Relaxed point defects in C5W4Ti2Al2 (P-6m2)

Each is one defect in a periodic cell, named by the atoms that it adds and removes. Nearby atoms may have rearranged, and its site needn't be the most stable one. Unless it was free, the lattice is the bulk crystal's, which may come from another functional.

One interstitial He atom (Al6C15HeTi6W12), relaxed in r2SCAN with the lattice free:
40
Lattice="4.4816 2.5874 0 0 5.1749 0 -0.0005 0.0005 19.9536" pbc="T T T"
W 1.459 0.88 1.305
W 2.953 3.468 1.305
W 4.447 6.055 1.305
C 1.459 2.604 2.601
C 4.447 2.605 2.601
C 2.952 5.193 2.601
Ti 2.956 1.745 3.887
Ti 1.459 4.326 3.887
Ti 4.443 4.332 3.888
C 1.459 0.88 5.152
C 2.953 3.468 5.17
C 4.447 6.055 5.17
W 1.459 2.58 6.406
W 4.469 2.618 6.406
W 2.931 5.205 6.406
Al 3.163 1.864 8.567
Al 1.459 4.087 8.567
Al 4.237 4.451 8.567
He 1.459 0.88 9.335
Al 3.025 1.785 11.2
Al 1.459 4.246 11.2
Al 4.373 4.372 11.2
W 1.458 2.599 13.352
W 4.452 2.609 13.352
W 2.947 5.196 13.352
C 1.459 0.881 14.596
C 2.952 3.468 14.591
C 4.446 6.055 14.591
Ti 2.953 1.743 15.87
Ti 1.459 4.33 15.87
Ti 4.446 4.33 15.87
C 1.458 2.605 17.156
C 4.447 2.606 17.156
C 2.952 5.193 17.156
W 1.458 0.881 18.451
W 2.952 3.468 18.451
W 4.446 6.055 18.451
C 1.458 2.606 19.855
C 4.446 2.605 19.855
C 2.953 5.193 19.855
